Crystal record: Cs2GeF2BrCl3 (Fmm2)

This crystal was modelled from Cs2GeF2Cl4 (I4/mmm; itself a constructed crystal) by replacing 25% of the Cl by Br in an ordered pattern.

How was it computed?
The geometry is from HSE06 (VASP, 520 eV cutoff) under symmetry constraints. Values from r2SCAN (VASP) and the machine-learned potential PET-MAD-S 1.6 follow a separate relaxation.

Computing times, on virtual CPUs of a shared Intel Xeon server
Method | k-points | One run
HSE06 (VASP) | 2×2×2 | 5.8 min on 2 CPUs
r2SCAN (VASP) | 5×5×5 | 4.1 min on 6 CPUs
rMS-RPBEl (VASP) | 5×5×5 | 5.2 min on 4 CPUs
DD-RSH-CAM (VASP) | 3×3×3 | 3.7 min on 16 CPUs
PET-MAD-S 1.6 | n/a | under 1 s on 1 CPU
One run is the wall time to compute the 9-atom cell from scratch, at fixed geometry with those k-points, plus any analysis of its bands, orbitals and charges, which differs between methods. One run of DD-RSH-CAM (VASP) leaves out the run for its permittivity. Semilocal runs correct the energies, forces and stresses of HSE06 (VASP) for a coarse k-mesh, and a single run's time leaves them out.

The formation energy's elemental references include the Br2 molecule. The HSE06 k-mesh is coarse, which can put its gap about 0.05 eV off.

What does the calculation predict?
Property | Method and value
Band gap (eV) | HSE06 gives 4.25, r2SCAN gives 3.11
Formation energy (eV/atom) | HSE06 gives −1.905, r2SCAN gives −2.037, PET-MAD-S 1.6 gives −2.045
Volume per atom (Å³) | HSE06 gives 30.68, r2SCAN gives 29.24, PET-MAD-S 1.6 gives 29.26
Harmonic-mean electron mass (m_e) | r2SCAN gives 0.725

In HSE06 the gap is direct; the valence edge is mainly Br p and Cl p. The hybrid DD-RSH-CAM in the program VASP disagrees on the band gap, giving 6.58 eV.

What is known of its stability?
At 0 K, PET-MAD-S 1.6 finds a vibration that is very soft or unstable.

Where are the atoms?
The crystal is orthorhombic (Fmm2). Its primitive cell in fractional coordinates:
a, b, c = 7.376, 7.376, 7.262 Å; α, β, γ = 120.23°, 120.23°, 90.49°
F 0.1715 0.1715 0.9965
F 0.825 0.825 0.9965
Br 0.2419 0.2419 0.4837
Cl 0.7709 0.7709 0.5418
Cl 0.2184 0.7782 0.9966
Cl 0.7782 0.2184 0.9966
Ge 0.9967 0.9967 0.9934
Cs 0.7488 0.2488 0.4975
Cs 0.2488 0.7488 0.4975